Relaxed structures from a DFT study of these cases:
- C on Si's site with added H near the interface of SiO2 on the polar faces of 4H-SiC
- C on Si's site near the interface of SiO2 on the polar faces of 4H-SiC

They can include metastable forms and reference structures, such as a clean host or a free molecule. Learned potentials proposed many of the starting structures, and made any amorphous part.

A periodic cell (C92H9O63Si119, charge -1), relaxed in r2SCAN:
283
Lattice="11.0972 0 0 -0.4268 11.089 0 -0.8096 0.6209 25.9901" pbc="T T T"
C 4.06 4.618 0.494
C 4.936 1.612 0.621
C 3.17 7.616 0.635
C 7.952 1.034 0.729
C 1.876 2.371 0.749
C 0.965 5.29 0.722
C 6.152 6.85 0.7
C 8.265 9.021 0.691
C 2.31 10.549 0.748
C 10.841 0.102 0.759
C 10.001 3.043 0.779
C 7.025 3.88 0.779
C 9.176 6.057 0.811
C 0.174 8.278 0.799
C 5.3 9.801 0.773
Si 3.623 2.88 1.212
Si 2.749 5.839 1.161
Si 6.587 2.163 1.343
Si 5.73 5.118 1.292
Si 7.846 7.313 1.346
Si 4.874 8.072 1.333
Si 1.888 8.807 1.336
Si 7.025 10.312 1.264
Si 4.029 11.03 1.347
Si 1.45 0.65 1.369
Si 0.594 3.567 1.377
Si 8.728 4.308 1.39
Si -0.234 6.573 1.431
Si 9.971 9.489 1.369
Si 9.623 1.356 1.487
C 3.606 2.885 3.149
C 2.736 5.829 3.123
C 6.58 2.141 3.232
C 5.715 5.099 3.194
C 7.863 7.306 3.23
C 4.866 8.059 3.216
C 1.889 8.792 3.225
C 7.02 10.301 3.188
C 4.022 11.024 3.229
C 1.451 0.658 3.251
C 9.585 1.379 3.325
C 0.601 3.597 3.258
C 8.721 4.345 3.265
C -0.237 6.558 3.286
C 9.983 9.509 3.253
Si 3.168 1.166 3.843
Si 5.293 3.374 3.838
Si 2.322 4.11 3.817
Si 4.433 6.326 3.823
Si 1.479 7.059 3.85
Si 6.58 8.558 3.836
Si 6.155 0.42 3.857
Si 0.192 1.885 3.919
Si 8.282 2.622 3.894
Si 10.428 4.832 3.897
Si 7.423 5.582 3.858
Si 9.566 7.792 3.887
Si 3.59 9.295 3.856
Si 0.603 10.015 3.871
Si 8.711 10.743 3.897
C 3.159 1.162 5.743
C 5.289 3.366 5.739
C 2.312 4.11 5.735
C 4.432 6.325 5.728
C 1.464 7.06 5.749
C 6.574 8.55 5.734
C 3.584 9.292 5.747
C 6.149 0.411 5.75
C 0.176 1.888 5.796
C 8.275 2.623 5.779
C 10.417 4.838 5.781
C 7.421 5.581 5.752
C 9.564 7.795 5.769
C 0.6 10.019 5.761
C 8.706 10.75 5.779
Si 1.459 0.656 6.396
Si 9.558 1.391 6.406
Si 6.563 2.132 6.391
Si 3.587 2.878 6.379
Si 0.607 3.615 6.402
Si 8.703 4.35 6.395
Si 5.709 5.09 6.37
Si 2.735 5.83 6.381
Si -0.248 6.566 6.39
Si 7.849 7.311 6.376
Si 4.861 8.055 6.362
Si 1.882 8.787 6.384
Si 9.992 9.522 6.393
Si 6.993 10.268 6.389
Si 4.011 11.018 6.377
C 4.853 8.056 8.242
C 1.451 0.658 8.281
C 9.552 1.394 8.287
C 6.557 2.129 8.282
C 3.581 2.873 8.273
C 0.597 3.615 8.295
C 8.701 4.347 8.279
C 5.705 5.087 8.256
C 2.722 5.83 8.271
C -0.258 6.567 8.276
C 7.845 7.312 8.254
C 1.873 8.787 8.27
C 9.989 9.525 8.268
C 6.985 10.27 8.266
C 4.002 11.017 8.264
Si 7.842 0.898 8.929
Si 4.852 1.643 8.935
Si 1.881 2.384 8.92
Si 9.981 3.115 8.926
Si 6.988 3.854 8.9
Si 3.994 4.597 8.907
Si 1.018 5.342 8.93
Si 9.123 6.078 8.901
Si 6.127 6.823 8.873
Si 3.156 7.557 8.912
Si 0.166 8.29 8.913
Si 8.272 9.045 8.889
Si 5.274 9.78 8.9
Si 2.304 10.511 8.908
Si -0.689 11.249 8.907
C 6.117 6.815 10.734
C 7.839 0.884 10.818
C 1.882 2.385 10.816
C 9.979 3.105 10.842
C 6.986 3.848 10.791
C 3.982 4.599 10.801
C 1.007 5.34 10.84
C 9.105 6.074 10.787
C 3.163 7.564 10.792
C 0.158 8.281 10.808
C 8.28 9.052 10.754
C 5.249 9.798 10.772
C 2.293 10.512 10.792
C -0.689 11.247 10.791
C 4.847 1.647 10.861
Si 1.444 0.652 11.406
Si 9.543 1.352 11.443
Si 6.58 2.12 11.446
Si 0.602 3.601 11.448
Si 8.685 4.354 11.397
Si 5.698 5.106 11.361
Si 2.73 5.862 11.447
Si -0.305 6.562 11.441
Si 7.788 7.36 11.366
Si 1.88 8.781 11.416
Si 9.971 9.52 11.413
Si 3.573 2.895 11.492
Si 4.922 8.084 11.456
Si 6.948 10.185 11.46
Si 3.99 10.986 11.465
C 5.679 5.111 13.203
C 7.677 7.489 13.202
C 6.521 8.581 13.166
C 1.45 0.653 13.258
C 8.586 4.473 13.304
C 4.987 8.105 13.336
C 1.872 8.793 13.29
C 9.975 9.516 13.295
C 6.918 10.131 13.329
C 9.556 1.324 13.377
C 6.587 2.115 13.377
C 0.6 3.582 13.358
C 2.728 5.895 13.353
C -0.37 6.564 13.376
C 3.983 10.972 13.384
C 3.576 2.912 13.459
Si 7.29 5.788 13.823
Si 8.319 2.601 13.872
Si 5.341 3.423 13.942
Si 10.387 4.789 13.859
Si 4.502 6.374 13.903
Si 1.38 7.11 13.93
Si 9.393 7.839 13.906
Si 0.592 10.019 13.895
Si 6.127 0.34 13.979
Si 3.142 1.131 13.959
Si 0.196 1.824 13.986
Si 2.267 4.201 14.038
Si 3.588 9.203 14.022
Si 8.625 10.644 13.968
C 9.098 3.937 14.876
H 7.286 5.817 15.296
H 1.243 7.18 15.381
O 5.596 3.667 15.548
O 4.725 6.156 15.522
O 9.201 7.918 15.516
O 0.649 10.191 15.536
O 6.009 0.514 15.579
O 2.938 1.018 15.585
O 0.414 1.627 15.639
O 1.976 4.483 15.648
H 8.534 4.455 15.643
O 3.335 8.944 15.629
O 8.625 10.468 15.6
Si 1.526 0.515 16.23
Si 8.395 9.046 16.414
Si 5.217 4.941 16.49
O 6.865 8.696 16.687
H 10.416 1.722 17.038
Si 6.271 0.908 17.119
Si 2.442 5.127 17.088
O 2.503 6.737 17.089
Si 3.186 8.231 17.109
O 7.502 1.97 17.223
O 3.916 4.528 17.359
O 6.306 5.291 17.622
O 4.94 1.663 17.683
O 4.658 8.153 17.703
O 9.192 9.029 17.832
O 1.259 11.48 17.821
O 10.041 1.517 17.906
O 6.21 10.683 17.926
O 2.149 9.077 18.029
Si 5.952 9.052 18.226
Si 8.665 2.222 18.325
O 1.557 4.559 18.32
O 8.867 3.837 18.433
O 9.149 6.502 18.683
Si 1.609 10.307 18.931
Si 8.64 8.026 18.989
O 7.045 8.158 19.114
Si 4.641 2.27 19.157
Si 5.959 5.108 19.238
O 3.065 2.604 19.34
Si 8.821 5.11 19.434
O 5.504 3.58 19.49
O 8.22 1.561 19.74
Si 1.942 3.703 19.658
H 4.951 6.056 19.699
O 5.085 9.527 19.677
O 0.242 10.051 19.751
O 7.34 5.267 20.066
O 2.719 10.651 20.062
O 5.138 1.15 20.196
O 0.592 2.986 20.2
O 9.308 8.486 20.382
Si 4.324 10.672 20.442
O 9.862 4.851 20.642
O 2.457 4.693 20.869
Si -0.87 9.711 20.864
Si 8.722 1.181 21.224
O 9.289 10.982 21.24
Si -0.459 3.589 21.287
O 9.602 2.452 21.738
O 1.068 6.725 21.78
O 4.712 10.565 22.041
O 7.422 0.957 22.188
Si 1.672 5.267 22.169
O -0.135 9.111 22.194
O 0.45 4.221 22.5
Si 0.216 7.662 22.788
Si 5.667 11.485 22.966
O 9.975 6.82 23.213
O 2.562 5.495 23.506
O 5.174 1.488 23.725
O 8.825 4.464 24.094
O 1.154 7.87 24.103
O 4.168 3.68 24.222
O 9.743 2.029 24.326
O 5.098 5.981 24.315
O 3.942 8.178 24.278
O 6.679 8.241 24.285
O 2.38 10.104 24.33
O 8.721 10.36 24.336
O 6.181 10.662 24.262
O -0.004 11.255 24.33
O 2.618 1.583 24.363
Si 9.589 5.88 24.462
Si 3.704 5.152 24.598
Si 4.1 2.167 24.703
Si 5.325 7.506 24.821
Si 2.449 8.552 24.778
Si 7.312 9.673 24.82
Si 1.497 11.316 24.892
Si 9.626 11.623 24.883
Si 8.776 3.124 25.038
O 7.41 2.156 25.319
O -0.103 5.641 25.286
O 8.547 6.758 25.354
H 0.978 3.003 25.644
H 6.248 4.49 25.675
H -0.659 8.85 25.694
H 4.466 10.431 25.669

A periodic cell (C92H9O63Si119, net moment 1 μB), relaxed in r2SCAN:
283
Lattice="11.0972 0 0 -0.4268 11.089 0 -0.8096 0.6209 25.9901" pbc="T T T"
C 4.061 4.63 0.502
C 4.931 1.632 0.646
C 3.168 7.618 0.615
C 7.964 1.034 0.731
C 0.974 5.295 0.722
C 6.158 6.857 0.692
C 8.277 9.021 0.694
C 10.853 0.105 0.756
C 1.889 2.376 0.756
C 10.018 3.044 0.779
C 7.036 3.883 0.77
C 9.185 6.06 0.809
C 0.185 8.282 0.796
C 5.305 9.811 0.778
C 2.319 10.554 0.754
Si 3.627 2.894 1.233
Si 2.755 5.848 1.166
Si 6.599 2.169 1.341
Si 5.74 5.123 1.287
Si 7.855 7.315 1.345
Si 4.878 8.079 1.324
Si 1.897 8.812 1.336
Si 7.036 10.314 1.266
Si 1.461 0.655 1.375
Si 0.609 3.573 1.378
Si 8.741 4.31 1.384
Si -0.223 6.579 1.43
Si 9.985 9.493 1.37
Si 4.035 11.037 1.358
Si 9.636 1.358 1.489
C 2.757 5.837 3.121
C 6.6 2.144 3.229
C 3.625 2.893 3.161
C 5.734 5.104 3.189
C 7.881 7.312 3.228
C 4.883 8.065 3.21
C 1.911 8.799 3.226
C 7.04 10.305 3.187
C 4.04 11.03 3.237
C 1.474 0.661 3.256
C 9.608 1.38 3.324
C 0.625 3.602 3.258
C 8.742 4.348 3.257
C -0.215 6.565 3.283
C 10.006 9.514 3.253
Si 5.317 3.38 3.839
Si 2.347 4.12 3.819
Si 7.445 5.587 3.849
Si 4.455 6.334 3.819
Si 1.504 7.066 3.847
Si 6.597 8.564 3.832
Si 6.177 0.422 3.857
Si 3.19 1.173 3.854
Si 0.216 1.889 3.917
Si 8.305 2.624 3.885
Si 10.452 4.837 3.887
Si 9.588 7.797 3.883
Si 3.612 9.3 3.861
Si 0.625 10.019 3.876
Si 8.733 10.743 3.894
C 5.323 3.374 5.742
C 2.353 4.121 5.733
C 7.452 5.587 5.742
C 4.465 6.337 5.726
C 1.506 7.067 5.743
C 6.6 8.557 5.733
C 6.179 0.41 5.752
C 3.192 1.168 5.758
C 0.208 1.891 5.793
C 8.306 2.621 5.765
C 10.453 4.842 5.765
C 9.595 7.799 5.766
C 3.617 9.298 5.757
C 0.631 10.022 5.773
C 8.734 10.746 5.776
Si 1.49 0.662 6.403
Si 9.586 1.386 6.387
Si 6.596 2.13 6.379
Si 3.623 2.888 6.387
Si 0.651 3.623 6.381
Si 8.738 4.35 6.367
Si 5.741 5.104 6.361
Si 2.775 5.84 6.384
Si -0.202 6.571 6.367
Si 7.876 7.319 6.361
Si 4.894 8.061 6.369
Si 1.918 8.791 6.391
Si 10.02 9.523 6.399
Si 7.025 10.27 6.394
Si 4.045 11.021 6.389
C 8.745 4.343 8.242
C 5.742 5.107 8.246
C -0.19 6.575 8.241
C 7.879 7.321 8.239
C 1.488 0.666 8.293
C 9.585 1.38 8.261
C 6.595 2.121 8.266
C 3.627 2.885 8.288
C 0.66 3.624 8.259
C 2.778 5.843 8.287
C 4.901 8.062 8.265
C 1.921 8.792 8.286
C 10.023 9.526 8.285
C 7.025 10.272 8.287
C 4.044 11.02 8.286
Si 10.057 3.094 8.849
Si 7.007 3.854 8.844
Si 9.189 6.095 8.814
Si 7.882 0.906 8.928
Si 4.894 1.651 8.943
Si 1.924 2.397 8.928
Si 4.05 4.608 8.926
Si 1.074 5.343 8.918
Si 6.176 6.829 8.891
Si 3.209 7.568 8.931
Si 0.211 8.293 8.907
Si 8.306 9.038 8.908
Si 5.317 9.783 8.919
Si 2.341 10.521 8.919
Si -0.654 11.256 8.913
C 10.077 3.072 10.707
C 7.003 3.847 10.698
C 9.207 6.083 10.652
C 1.925 2.404 10.834
C 4.061 4.615 10.837
C 1.086 5.339 10.833
C 6.184 6.834 10.789
C 0.208 8.286 10.801
C 8.299 9.027 10.808
C 5.308 9.797 10.818
C 2.333 10.527 10.808
C -0.66 11.258 10.805
C 7.881 0.904 10.854
C 4.891 1.657 10.873
C 3.224 7.582 10.85
Si 8.761 4.33 11.103
Si 7.926 7.251 11.346
Si 1.476 0.673 11.416
Si 5.793 5.101 11.407
Si -0.229 6.547 11.41
Si 1.91 8.805 11.435
Si 10.017 9.527 11.409
Si 9.596 1.407 11.458
Si 6.613 2.165 11.468
Si 3.615 2.909 11.509
Si 0.626 3.615 11.461
Si 2.801 5.858 11.48
Si 4.944 8.091 11.494
Si 7.003 10.251 11.463
Si 4.02 11.012 11.487
C 8.79 4.266 12.825
C 8.052 7.084 13.181
C 1.464 0.679 13.274
C 5.851 5.109 13.294
C -0.236 6.514 13.322
C 1.877 8.816 13.308
C 9.999 9.534 13.285
C 9.571 1.407 13.432
C 6.616 2.203 13.404
C 0.595 3.618 13.415
C 2.857 5.913 13.39
C 6.896 10.239 13.378
C 3.99 11.025 13.409
C 3.592 2.945 13.476
H 7.247 7.715 13.536
C 5.028 8.224 13.481
Si 7.696 5.36 13.786
Si 9.609 7.772 13.841
Si 8.376 2.841 13.894
Si 10.229 4.764 13.86
Si 1.456 7.087 13.914
Si 0.601 10.049 13.903
Si 8.677 10.736 13.924
Si 6.12 0.479 13.991
Si 3.142 1.178 13.971
Si 0.216 1.865 13.998
Si 5.352 3.449 13.988
Si 4.659 6.396 13.97
Si 2.279 4.228 14.055
C 6.242 9.03 14.062
Si 3.541 9.275 14.062
C 8.757 4.363 15.154
O 6.729 8.677 15.331
H 1.269 7.181 15.357
O 9.329 7.905 15.451
O 6.011 0.464 15.607
O 2.933 1.053 15.603
O 5.505 3.661 15.623
O 4.839 6.217 15.598
O 0.648 10.225 15.551
O 8.63 10.497 15.554
O 0.401 1.667 15.663
O 1.992 4.509 15.669
O 3.302 8.993 15.679
Si 8.246 8.984 16.005
Si 1.51 0.563 16.232
H 8.73 4.416 16.239
Si 5.188 4.95 16.555
H 10.36 1.767 17.1
Si 2.383 5.165 17.11
O 2.407 6.782 17.106
Si 3.049 8.277 17.129
Si 6.17 0.751 17.174
O 7.399 1.784 17.342
O 3.867 4.615 17.427
O 8.402 8.871 17.58
O 6.264 5.304 17.704
O 1.634 0.451 17.832
O 4.833 1.462 17.768
O 4.507 8.175 17.805
O 6.005 10.404 17.9
O 9.972 1.536 17.956
O 2.078 9.143 18.096
O 1.479 4.609 18.332
Si 8.565 2.159 18.398
O 8.682 3.78 18.539
O 8.86 6.488 18.707
Si 5.5 9.073 18.692
Si 8.255 7.98 18.914
Si 1.449 10.368 18.952
Si 4.514 2.229 19.162
O 6.661 8.057 19.181
O 2.952 2.617 19.28
Si 5.847 5.049 19.293
O 5.452 3.492 19.425
Si 8.653 5.084 19.504
O 0.021 10.059 19.624
Si 1.85 3.725 19.655
O 8.124 1.453 19.787
H 4.792 5.937 19.767
O 4.737 9.569 20.007
O 0.491 3.024 20.191
O 7.19 5.22 20.184
O 8.999 8.661 20.16
O 2.435 10.727 20.209
O 4.925 1.187 20.319
O 9.773 4.896 20.649
Si 3.991 10.8 20.708
Si 10.046 9.715 20.778
O 2.415 4.66 20.884
Si 8.642 1.181 21.287
Si -0.546 3.626 21.296
O 9.226 11.002 21.32
O 9.492 2.497 21.727
O 1.04 6.71 21.745
O -0.29 9.009 22.023
O 7.327 0.943 22.221
Si 1.635 5.261 22.179
O 4.48 10.694 22.25
O 0.387 4.236 22.497
Si 0.172 7.649 22.738
Si 5.606 11.531 23.082
O 9.956 6.797 23.198
O 2.516 5.528 23.512
O 5.226 1.583 23.86
O 1.124 7.951 24.021
O 8.838 4.456 24.097
O 4.08 3.7 24.214
O 9.778 2.029 24.311
O 5.076 5.982 24.307
O 3.929 8.171 24.259
O 6.675 8.24 24.273
O 2.4 10.119 24.335
O 8.703 10.375 24.326
O 6.152 10.643 24.303
O 0.001 11.22 24.329
O 2.614 1.581 24.365
Si 9.592 5.875 24.469
Si 3.668 5.179 24.604
Si 4.063 2.21 24.756
Si 5.318 7.507 24.813
Si 2.435 8.559 24.754
Si 7.313 9.666 24.831
Si 1.499 11.314 24.902
Si 9.635 11.62 24.881
Si 8.807 3.116 25.041
O 7.459 2.129 25.322
O -0.088 5.669 25.279
O 8.549 6.76 25.351
H 1 3.008 25.65
H 6.258 4.492 25.665
H -0.643 8.855 25.691
H 4.462 10.444 25.676

A periodic cell (C92H9O63Si119, net moment 1 μB), relaxed in r2SCAN:
283
Lattice="11.0972 0 0 -0.4268 11.089 0 -0.8096 0.6209 25.9901" pbc="T T T"
C 4.059 4.619 0.494
C 4.935 1.613 0.621
C 3.17 7.617 0.634
C 7.95 1.035 0.73
C 0.964 5.29 0.722
C 6.151 6.851 0.701
C 8.265 9.022 0.693
C 2.309 10.55 0.749
C 10.841 0.103 0.76
C 1.875 2.372 0.75
C 9.999 3.043 0.78
C 7.024 3.88 0.781
C 9.175 6.058 0.811
C 0.173 8.279 0.8
C 5.299 9.802 0.774
Si 3.623 2.881 1.209
Si 2.748 5.84 1.157
Si 6.585 2.164 1.341
Si 5.729 5.119 1.29
Si 7.845 7.314 1.343
Si 4.872 8.073 1.33
Si 1.887 8.808 1.333
Si 7.024 10.313 1.26
Si 4.027 11.031 1.344
Si 1.449 0.65 1.367
Si 0.593 3.568 1.374
Si 8.727 4.309 1.388
Si -0.235 6.574 1.429
Si 9.97 9.491 1.367
Si 9.623 1.357 1.485
C 2.734 5.83 3.124
C 6.578 2.142 3.233
C 3.605 2.886 3.151
C 5.713 5.1 3.195
C 7.861 7.308 3.232
C 4.865 8.06 3.218
C 1.888 8.793 3.226
C 7.018 10.303 3.19
C 4.02 11.025 3.23
C 1.45 0.659 3.252
C 9.583 1.38 3.327
C 0.6 3.598 3.26
C 8.72 4.347 3.266
C -0.238 6.559 3.288
C 9.982 9.511 3.255
Si 3.167 1.167 3.84
Si 5.292 3.375 3.835
Si 2.321 4.111 3.813
Si 4.431 6.327 3.819
Si 1.477 7.06 3.846
Si 6.578 8.559 3.832
Si 6.154 0.421 3.853
Si 0.191 1.886 3.915
Si 8.28 2.624 3.89
Si 10.427 4.833 3.893
Si 7.421 5.583 3.854
Si 9.565 7.793 3.883
Si 3.589 9.296 3.852
Si 0.601 10.016 3.867
Si 8.71 10.744 3.893
C 3.159 1.163 5.746
C 5.288 3.369 5.742
C 2.311 4.111 5.737
C 4.43 6.326 5.73
C 6.572 8.552 5.737
C 3.582 9.294 5.749
C 6.147 0.413 5.752
C 0.175 1.889 5.798
C 8.274 2.625 5.781
C 10.415 4.839 5.783
C 7.42 5.583 5.755
C 1.462 7.061 5.751
C 9.562 7.797 5.771
C 0.598 10.021 5.764
C 8.704 10.753 5.781
Si 1.457 0.658 6.391
Si 9.557 1.394 6.399
Si 6.561 2.135 6.385
Si 3.585 2.88 6.375
Si 0.605 3.616 6.397
Si 8.702 4.352 6.39
Si 5.707 5.092 6.365
Si 2.732 5.831 6.375
Si -0.25 6.568 6.386
Si 7.847 7.312 6.369
Si 4.858 8.056 6.354
Si 1.88 8.789 6.378
Si 9.99 9.524 6.388
Si 6.992 10.271 6.382
Si 4.01 11.019 6.374
C 4.85 8.056 8.244
C 1.45 0.66 8.283
C 9.551 1.397 8.29
C 6.556 2.132 8.284
C 3.579 2.874 8.275
C 0.595 3.617 8.297
C 8.699 4.351 8.283
C 5.702 5.089 8.261
C 2.719 5.831 8.273
C -0.262 6.569 8.28
C 7.842 7.314 8.257
C 1.87 8.788 8.272
C 9.987 9.528 8.272
C 6.984 10.274 8.268
C 4.002 11.017 8.271
Si 7.841 0.904 8.915
Si 4.85 1.645 8.931
Si 1.88 2.386 8.917
Si 9.981 3.118 8.922
Si 6.986 3.857 8.895
Si 3.991 4.597 8.904
Si 1.015 5.343 8.926
Si 9.12 6.082 8.895
Si 6.124 6.825 8.864
Si 3.151 7.557 8.897
Si 0.162 8.292 8.908
Si 8.271 9.047 8.88
Si 5.274 9.779 8.892
Si 2.301 10.513 8.904
Si -0.689 11.253 8.903
C 6.111 6.828 10.738
C 7.841 0.903 10.822
C 1.88 2.388 10.817
C 9.976 3.111 10.844
C 6.983 3.854 10.791
C 3.978 4.6 10.802
C 1.002 5.342 10.842
C 9.099 6.08 10.799
C 3.145 7.561 10.796
C 0.152 8.284 10.808
C 8.267 9.057 10.758
C 5.266 9.783 10.784
C 2.295 10.512 10.792
C -0.69 11.25 10.792
C 4.847 1.645 10.863
Si 7.8 7.348 11.346
Si 1.445 0.656 11.405
Si 9.555 1.363 11.448
Si 8.682 4.352 11.402
Si 5.693 5.105 11.358
Si -0.302 6.566 11.445
Si 4.857 8.062 11.411
Si 1.866 8.791 11.418
Si 9.973 9.526 11.41
Si 6.969 10.252 11.414
Si 6.57 2.134 11.451
Si 3.569 2.894 11.494
Si 0.601 3.602 11.451
Si 2.72 5.852 11.452
Si 3.989 10.987 11.465
C 5.677 5.106 13.199
C 7.65 7.512 13.207
C 1.45 0.656 13.258
C 8.583 4.478 13.309
C 5.021 8.114 13.328
C 1.874 8.795 13.289
C 9.982 9.519 13.291
C 6.91 10.094 13.315
C 9.552 1.324 13.383
C 6.587 2.112 13.38
C 0.598 3.584 13.36
C 2.728 5.9 13.358
C -0.374 6.566 13.379
C 6.528 8.573 13.445
C 3.981 10.974 13.383
C 3.574 2.914 13.463
Si 7.281 5.78 13.822
Si 8.318 2.602 13.885
Si 5.337 3.421 13.95
Si 10.387 4.79 13.868
Si 4.505 6.363 13.905
Si 1.379 7.114 13.939
Si 9.405 7.85 13.905
Si 0.597 10.026 13.899
Si 6.116 0.341 13.979
Si 3.137 1.135 13.963
Si 0.199 1.826 13.994
Si 2.264 4.201 14.048
Si 3.585 9.213 14.022
Si 8.639 10.638 13.967
C 9.096 3.939 14.883
H 7.303 5.846 15.291
H 1.237 7.188 15.389
O 5.61 3.68 15.546
O 4.739 6.168 15.517
O 9.19 7.908 15.506
O 0.648 10.193 15.537
O 6.04 0.494 15.575
O 2.942 1.009 15.585
O 0.422 1.631 15.641
O 3.349 8.915 15.615
O 8.606 10.458 15.589
O 1.965 4.485 15.65
H 8.534 4.454 15.655
Si 1.529 0.516 16.241
Si 8.382 9.034 16.415
Si 5.221 4.95 16.497
O 6.853 8.679 16.671
Si 6.287 0.896 17.124
H 10.437 1.748 17.06
Si 2.436 5.123 17.096
O 2.498 6.733 17.081
Si 3.185 8.223 17.114
O 7.516 1.958 17.214
O 3.915 4.527 17.345
O 6.31 5.303 17.621
O 4.949 1.649 17.67
O 4.656 8.143 17.703
O 9.187 9.021 17.822
O 1.262 11.483 17.826
O 10.046 1.509 17.911
O 6.226 10.666 17.921
O 2.149 9.085 18.011
Si 5.947 9.041 18.237
Si 8.671 2.217 18.329
O 1.559 4.553 18.326
O 8.87 3.833 18.419
O 9.156 6.496 18.674
Si 1.609 10.304 18.936
Si 8.644 8.016 18.987
Si 4.651 2.261 19.147
O 7.046 8.143 19.103
Si 5.973 5.101 19.241
O 3.077 2.604 19.328
Si 8.834 5.103 19.429
O 5.524 3.568 19.463
O 8.217 1.557 19.738
Si 1.951 3.694 19.665
H 4.958 6.041 19.707
O 5.085 9.519 19.675
O 0.241 10.043 19.745
O 7.354 5.259 20.063
O 2.723 10.641 20.061
O 5.144 1.14 20.184
O 0.605 2.971 20.203
O 9.309 8.482 20.376
Si 4.327 10.666 20.445
O 9.88 4.841 20.628
O 2.464 4.688 20.871
Si -0.87 9.707 20.864
Si 8.722 1.177 21.225
O 9.287 10.978 21.234
Si -0.45 3.58 21.287
O 9.605 2.448 21.734
O 1.07 6.721 21.778
O 4.716 10.562 22.039
O 7.422 0.955 22.187
Si 1.676 5.264 22.17
O -0.134 9.107 22.19
O 0.455 4.216 22.499
Si 0.218 7.659 22.787
Si 5.668 11.484 22.967
O 9.976 6.818 23.212
O 2.564 5.495 23.506
O 5.171 1.486 23.723
O 8.821 4.466 24.096
O 1.154 7.869 24.102
O 4.172 3.68 24.224
O 9.74 2.03 24.326
O 5.1 5.982 24.317
O 3.943 8.179 24.278
O 6.681 8.24 24.287
O 2.38 10.105 24.33
O 8.722 10.359 24.337
O 6.181 10.662 24.265
O -0.005 11.256 24.33
O 2.617 1.586 24.364
Si 9.589 5.88 24.462
Si 3.706 5.152 24.596
Si 4.1 2.167 24.7
Si 5.325 7.507 24.819
Si 2.449 8.553 24.774
Si 7.313 9.672 24.819
Si 1.497 11.317 24.89
Si 9.625 11.624 24.881
Si 8.773 3.125 25.037
O 7.407 2.156 25.321
O -0.104 5.639 25.287
O 8.55 6.762 25.356
H 0.977 3.004 25.645
H 6.246 4.491 25.677
H -0.66 8.851 25.695
H 4.464 10.431 25.669
